Relaxed point defects in AgCdGaTe3 (Cm)

Each is one defect in a periodic cell, named by the atoms that it adds and removes. Nearby atoms may have rearranged, and its site needn't be the most stable one. Unless it was free, the lattice is the bulk crystal's, which may come from another functional.

One Te vacancy (Ag10Cd10Ga10Te29), relaxed in r2SCAN+rVV10:
59
Lattice="-5.5232 0 11.6139 15.697 -11.068 -17.4635 15.697 11.068 -17.4635" pbc="T T T"
Ag 28.541 0.01 -29.198
Cd 25.244 -2.145 -27.352
Cd 25.244 2.166 -27.352
Te 24.447 0.01 -25.72
Cd 22.422 -2.2 -21.518
Cd 22.422 2.22 -21.518
Ga 18.859 0.01 -20.089
Te 21.525 0.01 -20.007
Ga 19.061 -4.357 -19.594
Ga 19.061 4.377 -19.594
Te 18.387 -2.099 -18.292
Te 18.387 2.119 -18.292
Te 18.381 -6.597 -18.226
Te 18.381 6.617 -18.226
Te 15.035 -8.846 -16.003
Te 15.026 -4.428 -15.993
Te 15.024 0.01 -16.023
Te 15.026 4.448 -15.993
Te 15.035 8.866 -16.003
Ga 16.326 -4.37 -13.756
Ga 16.304 0.01 -13.765
Ga 16.326 4.39 -13.756
Te 15.497 -2.176 -12.38
Te 15.497 2.196 -12.38
Te 15.732 -6.643 -12.328
Te 15.732 6.663 -12.328
Ag 13 -6.444 -11.703
Ag 13 6.464 -11.703
Ag 12.351 -1.349 -10.641
Ag 12.351 1.369 -10.641
Te 12.347 -8.75 -10.268
Te 12.32 -4.129 -10.274
Te 12.32 4.149 -10.274
Te 12.347 8.77 -10.268
Cd 9.759 0.01 -9.91
Cd 9.529 -4.447 -9.835
Cd 9.529 4.467 -9.835
Te 8.752 -6.683 -8.306
Te 8.798 -2.168 -8.316
Te 8.798 2.188 -8.316
Te 8.752 6.703 -8.306
Ag 10.163 -6.631 -5.901
Ag 10.198 -2.224 -5.881
Ag 10.198 2.244 -5.881
Ag 10.163 6.651 -5.901
Cd 6.738 0.01 -3.858
Cd 6.755 -4.306 -3.838
Cd 6.755 4.326 -3.838
Te 5.966 -6.634 -2.442
Te 5.966 6.654 -2.442
Ga 3.437 -2.217 -2.147
Te 6.048 -2.142 -2.123
Ga 3.437 2.237 -2.147
Te 6.048 2.162 -2.123
Te 2.727 0.01 -0.732
Ag 0.034 0.01 -0.022
Ga 0.653 -2.174 3.689
Ga 0.653 2.194 3.689
Te -0.069 0.01 5.148
